Relaxed point defects in Cd2SnSiP4 (I-4)

Each is one defect in a periodic cell, named by the atoms that it adds and removes. Nearby atoms may have rearranged, and its site needn't be the most stable one. Unless it was free, the lattice is the bulk crystal's, which may come from another functional.

Au in place of one Cd atom (AuCd11P24Si6Sn6, charge +3), loosely relaxed in r2SCAN:
48
Lattice="2.905 -8.7151 -5.5242 2.905 8.7151 -5.5242 8.7151 -2.905 5.5242" pbc="T T T"
Cd 5.885 0.001 -10.97
Cd 5.745 -2.939 -8.358
P 3.998 1.864 -7.586
P 7.273 -1.23 -7.12
P 4.264 -4.581 -6.983
Cd 3.266 -2.643 -5.825
Cd 8.517 -2.947 -5.707
Sn 11.645 -0.133 -5.59
Sn 5.861 -5.818 -5.484
Sn 5.966 0.086 -5.475
Sn 5.846 5.761 -5.534
P 10.096 -1.581 -4.28
P 12.863 -4.163 -4.057
P 4.522 4.226 -4.065
P 7.155 -4.236 -4.044
P 4.561 -1.468 -4.038
P 7.15 1.678 -4.02
P 4.61 -7.393 -3.938
P 12.608 0.814 -3.306
Si 11.46 -2.768 -2.994
Au 3.2 -5.823 -2.789
Si 5.89 -2.868 -2.826
Cd 8.682 -0.036 -2.759
Si 5.917 -8.762 -2.734
Cd 8.751 -5.766 -2.707
Cd 2.889 -0.004 -2.708
Si 5.771 2.906 -2.732
Si 11.549 2.801 -2.513
P 4.528 -4.204 -1.628
P 10.371 -10.097 -1.496
P 10.351 -4.057 -1.509
P 7.107 4.238 -1.511
P 7.204 -7.417 -1.446
P 1.348 -1.664 -1.431
P 7.142 -1.634 -1.425
P 4.488 1.584 -1.446
P 10.094 1.617 -1.336
Cd 5.837 -5.778 -0.046
Sn 8.742 -2.92 0.041
Cd 5.832 0.005 0.038
Cd 11.559 0.05 0.086
Sn 8.567 2.975 0.091
P 7.562 -4.654 1.471
P 4.265 -1.396 1.482
P 10.024 -1.358 1.513
P 7.385 1.33 1.561
Cd 5.902 -3.011 2.739
Si 8.721 -0.015 2.767

Au in place of one Cd atom (AuCd11P24Si6Sn6, charge +2, atomic moments summing to 0.6 μB), relaxed in r2SCAN:
48
Lattice="2.905 -8.7151 -5.5242 2.905 8.7151 -5.5242 8.7151 -2.905 5.5242" pbc="T T T"
Cd 5.88 -0.019 -10.993
Cd 5.763 -2.908 -8.346
P 4.002 1.843 -7.491
P 7.29 -1.212 -7.102
P 4.266 -4.573 -6.992
Cd 3.247 -2.687 -5.758
Cd 8.509 -2.931 -5.683
Sn 11.638 -0.138 -5.552
Sn 5.838 0.217 -5.64
Sn 5.856 -5.825 -5.495
Sn 5.852 5.764 -5.516
P 10.108 -1.603 -4.238
P 12.858 -4.162 -4.053
P 4.581 -1.439 -4.067
P 4.501 4.227 -4.066
P 4.617 -7.415 -3.984
P 7.136 -4.239 -4.036
P 7.115 1.65 -4.046
P 12.698 0.818 -3.33
Si 11.487 -2.767 -2.948
Si 5.919 -8.768 -2.751
Au 3.265 -5.814 -2.831
Si 5.873 -2.86 -2.814
Cd 8.666 -0.024 -2.778
Si 5.774 2.909 -2.758
Cd 8.817 5.684 -2.783
Cd 8.746 -5.768 -2.698
Cd 2.901 -0.018 -2.714
Si 11.581 2.763 -2.532
P 4.531 -4.191 -1.571
P 10.359 -10.09 -1.487
P 10.361 -4.081 -1.488
P 4.492 1.594 -1.459
P 7.089 4.242 -1.508
P 7.202 -7.426 -1.437
P 1.356 -1.68 -1.436
P 7.149 -1.63 -1.428
P 10.084 1.629 -1.362
Cd 5.835 -5.796 -0.013
Sn 8.744 -2.923 0.04
Cd 5.827 0.006 0.031
Cd 11.511 0.057 0.07
Sn 8.571 2.983 0.079
P 7.585 -4.669 1.468
P 4.282 -1.405 1.491
P 10.015 -1.361 1.528
P 7.385 1.337 1.552
Si 8.71 -0.011 2.771

Au in place of one Cd atom (AuCd23P48Si12Sn12, charge +1), relaxed in r2SCAN:
96
Lattice="-8.7151 -8.7151 -5.5242 8.7151 -8.7151 -5.5242 5.8101 -5.8101 11.0483" pbc="T T T"
Cd 0.01 -17.396 -10.991
P 1.569 -16.069 -9.392
Au 0.006 -14.517 -8.283
P 1.556 -12.957 -7.171
P 1.592 -18.756 -6.982
P -4.24 -12.904 -6.975
Sn 0.019 -17.402 -5.581
Cd -2.869 -14.542 -5.572
Cd 2.872 -14.515 -5.568
Sn 0.011 -11.655 -5.583
Sn 5.812 -11.639 -5.527
Cd -2.899 -8.693 -5.499
P 1.292 -15.844 -4.066
P -1.286 -13.2 -4.073
P 4.499 -13.211 -4.054
P 1.305 -10.068 -4.076
P 7.099 -10.058 -4.053
P 4.491 -7.382 -4.064
P 4.53 -19.007 -4.03
P -4.535 -10.02 -4.049
P -1.274 -7.379 -4.041
Cd 2.904 -17.423 -2.776
Si 0.003 -14.522 -2.767
Si 5.799 -14.547 -2.752
Cd -2.896 -11.618 -2.778
Cd 2.92 -11.614 -2.756
Cd 8.712 -11.636 -2.758
Si 0.007 -8.736 -2.776
Si 5.786 -8.726 -2.812
Cd -2.89 -5.815 -2.752
Cd 2.899 -5.802 -2.751
Si -5.788 -8.734 -2.697
P 7.177 -7.376 -1.648
P -1.324 -15.812 -1.476
P 1.332 -13.225 -1.484
P 7.119 -13.229 -1.472
P -1.322 -10.02 -1.488
P 4.512 -9.994 -1.455
P -4.46 -7.422 -1.451
P 1.337 -7.445 -1.489
P -1.316 -4.198 -1.47
P 4.489 -21.623 -1.444
P 4.471 -15.842 -1.449
Sn -2.897 -14.516 0.006
Sn 2.899 -14.518 0.006
Sn 8.73 -14.51 -0.019
Cd -5.785 -11.643 0.028
Cd 0 -11.624 0.005
Cd 5.811 -11.625 0.037
Sn -2.883 -8.73 0.014
Sn 2.9 -8.724 0.006
Cd 0.005 -5.831 -0.003
Sn 2.893 -2.904 0.023
Sn 2.939 -20.327 0.06
Cd 5.797 -17.461 0.058
P 1.626 -16.118 1.473
P 7.429 -16.079 1.462
P -1.604 -12.951 1.496
P 10.015 -12.952 1.496
P 4.173 -12.946 1.5
P 1.6 -10.289 1.492
P 7.449 -10.257 1.457
P -1.607 -7.147 1.493
P 4.222 -7.145 1.453
P 1.613 -4.494 1.481
P 4.243 -18.786 1.661
Si 8.741 -17.412 2.706
Si 2.893 -17.396 2.826
Cd 0.014 -14.528 2.77
Cd 5.82 -14.501 2.761
Cd 11.621 -14.521 2.79
Si -2.897 -11.621 2.784
Si 2.888 -11.609 2.791
Si 8.745 -11.589 2.765
Cd 0.004 -8.718 2.79
Cd 5.822 -8.716 2.76
Si 2.931 -5.808 2.753
P 7.388 -12.871 4.034
P 4.241 -10.318 4.046
P 1.6 -7.099 4.043
P 4.252 -4.51 4.036
P 10.024 -16.161 4.064
P 4.244 -16.108 4.067
P 1.553 -12.909 4.087
P -1.583 -10.325 4.081
P 10.084 -10.309 4.073
Cd 8.693 -14.51 5.492
Sn 5.816 -11.598 5.535
Cd 2.935 -8.7 5.519
Cd 8.711 -8.716 5.526
Sn -0.031 -11.614 5.59
P 1.326 -10.041 6.99
P 7.105 -10.023 7.024
P 4.522 -7.367 7.021
Si 5.812 -8.691 8.31
P 7.146 -7.392 9.603

Au in place of one Cd atom (AuCd23P48Si12Sn12, charge -1), relaxed in r2SCAN:
96
Lattice="-8.7151 -8.7151 -5.5242 8.7151 -8.7151 -5.5242 5.8101 -5.8101 11.0483" pbc="T T T"
Cd 0.017 -17.404 -11.018
P 1.541 -16.046 -9.496
Au 0.003 -14.532 -8.287
P 1.52 -12.988 -7.082
P 1.573 -18.709 -6.995
P -4.225 -12.914 -6.999
Sn -0.029 -17.393 -5.558
Cd -2.875 -14.55 -5.553
Cd 2.872 -14.506 -5.553
Sn 0.033 -11.66 -5.559
Sn -5.806 -11.617 -5.534
Sn 5.805 -11.618 -5.521
Cd 2.911 -8.719 -5.515
P -1.289 -13.194 -4.053
P 4.514 -13.203 -4.052
P 1.286 -10.053 -4.051
P 4.533 -7.384 -4.056
P 4.518 -19.01 -4.047
P 1.285 -15.856 -4.05
P -4.536 -10.032 -4.049
P 7.096 -10.041 -4.049
P -1.294 -7.386 -4.047
Cd 2.896 -17.43 -2.766
Si 0 -14.522 -2.768
Si 5.806 -14.526 -2.76
Cd -2.905 -11.615 -2.782
Cd 2.916 -11.611 -2.765
Cd 8.716 -11.605 -2.762
Si -5.838 -8.691 -2.774
Si 0.004 -8.718 -2.766
Cd -2.919 -5.81 -2.767
Cd 2.922 -5.813 -2.769
Si 5.835 -8.687 -2.749
P 7.198 -7.352 -1.556
P 4.48 -21.629 -1.474
P -1.326 -15.818 -1.477
P 4.488 -15.828 -1.475
P 1.335 -13.233 -1.482
P 7.142 -13.233 -1.484
P -1.329 -10.007 -1.48
P 4.499 -9.996 -1.477
P -4.489 -7.424 -1.476
P 1.332 -7.422 -1.483
P -1.332 -4.199 -1.48
Sn 2.944 -20.308 0.032
Cd 5.787 -17.468 0.03
Sn 2.907 -14.534 -0.004
Sn 8.709 -14.531 0.003
Cd -0.001 -11.626 -0.003
Cd 5.816 -11.618 0.003
Cd 11.609 -11.615 -0.003
Sn -2.913 -8.716 -0.004
Sn 2.911 -8.716 -0.004
Cd -0.002 -5.813 -0.001
P 1.629 -16.117 1.475
P 7.422 -16.111 1.474
P -1.614 -12.956 1.48
P 4.197 -12.954 1.477
P 10.001 -12.953 1.48
P 1.615 -10.291 1.475
P 7.432 -10.285 1.472
P -1.616 -7.144 1.48
P 4.198 -7.136 1.473
P 1.613 -4.475 1.476
P 4.266 -18.823 1.556
Si 2.935 -17.457 2.751
Si 8.689 -17.46 2.775
Cd 0.013 -14.536 2.762
Cd 5.808 -14.541 2.766
Cd 11.611 -14.527 2.779
Si -2.905 -11.624 2.769
Si 2.903 -11.626 2.764
Si 8.715 -11.614 2.765
Cd -0.006 -8.726 2.771
Cd 5.815 -8.718 2.753
Si 2.905 -5.809 2.759
P 10.028 -16.155 4.046
P 1.575 -12.912 4.05
P 7.389 -12.917 4.045
P 4.235 -10.328 4.042
P 10.054 -10.338 4.048
P 1.577 -7.102 4.044
P 4.234 -4.512 4.041
P 4.241 -16.156 4.052
P -1.575 -10.336 4.05
Cd 2.906 -14.538 5.514
Sn 5.811 -11.624 5.521
Cd 2.892 -8.726 5.528
Cd 8.724 -8.723 5.517
Sn 5.807 -5.811 5.521
Sn -0.036 -11.657 5.553
P 1.272 -10.053 6.994
P 7.1 -10.046 7.003
P 4.511 -7.386 7.002
Si 5.809 -8.712 8.288
P 7.132 -7.418 9.573

Au in place of one Cd atom (AuCd23P48Si12Sn12, atomic moments summing to 0.6 μB), relaxed in r2SCAN:
96
Lattice="-8.7151 -8.7151 -5.5242 8.7151 -8.7151 -5.5242 5.8101 -5.8101 11.0483" pbc="T T T"
Cd 0.014 -17.4 -11.002
P 1.562 -16.059 -9.443
Au 0.004 -14.52 -8.281
P 1.545 -12.967 -7.124
P 1.585 -18.734 -6.987
P -4.233 -12.907 -6.987
Sn -0.003 -17.398 -5.57
Cd -2.87 -14.543 -5.565
Cd 2.875 -14.515 -5.563
Sn 0.021 -11.655 -5.575
Sn 5.809 -11.63 -5.523
Cd -2.899 -8.709 -5.516
P 1.29 -15.85 -4.059
P -1.286 -13.196 -4.065
P 4.506 -13.209 -4.054
P 1.298 -10.062 -4.068
P 7.097 -10.051 -4.05
P -4.532 -10.028 -4.05
P 4.512 -7.383 -4.058
P 4.527 -19.007 -4.038
P -1.282 -7.381 -4.045
Cd 2.903 -17.424 -2.773
Si 0.003 -14.521 -2.77
Si 5.803 -14.538 -2.756
Cd -2.899 -11.617 -2.782
Cd 2.918 -11.613 -2.76
Cd 8.716 -11.621 -2.759
Si 0.006 -8.729 -2.774
Si 5.808 -8.71 -2.781
Cd -2.901 -5.811 -2.759
Cd 2.909 -5.806 -2.759
Si -5.808 -8.716 -2.734
P 7.187 -7.369 -1.603
P 4.486 -21.624 -1.456
P -1.325 -15.813 -1.479
P 4.48 -15.835 -1.46
P 1.334 -13.229 -1.484
P 7.129 -13.23 -1.479
P -1.324 -10.014 -1.485
P 4.505 -9.997 -1.464
P -4.47 -7.425 -1.467
P 1.334 -7.435 -1.488
P -1.322 -4.196 -1.475
Sn 2.939 -20.317 0.047
Cd 5.795 -17.463 0.046
Sn -2.901 -14.52 0.001
Sn 2.903 -14.524 0.001
Sn 8.722 -14.517 -0.011
Cd 0.001 -11.625 0.001
Cd 5.813 -11.622 0.023
Sn -2.895 -8.723 0.004
Sn 2.905 -8.719 0.002
Cd 0.002 -5.823 -0.003
Sn 2.901 -2.903 0.007
P 1.625 -16.114 1.473
P 7.429 -16.091 1.468
P -1.609 -12.951 1.488
P 10.011 -12.952 1.488
P 4.182 -12.948 1.49
P 1.607 -10.289 1.485
P 7.442 -10.269 1.465
P -1.61 -7.147 1.487
P 4.212 -7.14 1.46
P 1.613 -4.485 1.478
P 4.248 -18.8 1.607
Si 8.721 -17.431 2.739
Si 2.909 -17.422 2.789
Cd 0.013 -14.53 2.764
Cd 5.816 -14.517 2.761
Cd 11.618 -14.522 2.787
Si -2.9 -11.622 2.778
Si 2.894 -11.616 2.779
Si 8.734 -11.599 2.765
Cd 0.001 -8.72 2.783
Cd 5.819 -8.715 2.757
Si 2.921 -5.807 2.754
P 7.389 -12.889 4.038
P 4.239 -10.321 4.043
P 1.592 -7.098 4.043
P 4.245 -4.51 4.038
P 10.029 -16.155 4.056
P 4.242 -16.127 4.057
P 1.563 -12.91 4.071
P -1.578 -10.329 4.067
P 10.072 -10.319 4.061
Cd 8.706 -14.516 5.509
Sn 5.814 -11.607 5.528
Cd 2.916 -8.711 5.523
Cd 8.716 -8.716 5.521
Cd 2.915 -2.914 5.538
Sn -0.032 -11.634 5.573
P 1.303 -10.045 6.991
P 7.103 -10.03 7.014
P 4.517 -7.373 7.011
Si 5.811 -8.697 8.3
P 7.141 -7.402 9.589
